Relaxed crystal structures

Na3Ba3GaAs4 (P63mc), relaxed in r2SCAN:
{"group": "P6_3mc", "cell": {"a": 9.839, "c": 7.962}, "sites": [["Ba", "6c", 0.5219, 0.4781, 0.355], ["Na", "6c", 0.1351, 0.8649, 0.5208], ["Ga", "2b", "1/3", "2/3", 0.2267], ["As", "2b", "1/3", "2/3", 0.5556], ["As", "6c", 0.1881, 0.8119, 0.1426]]}
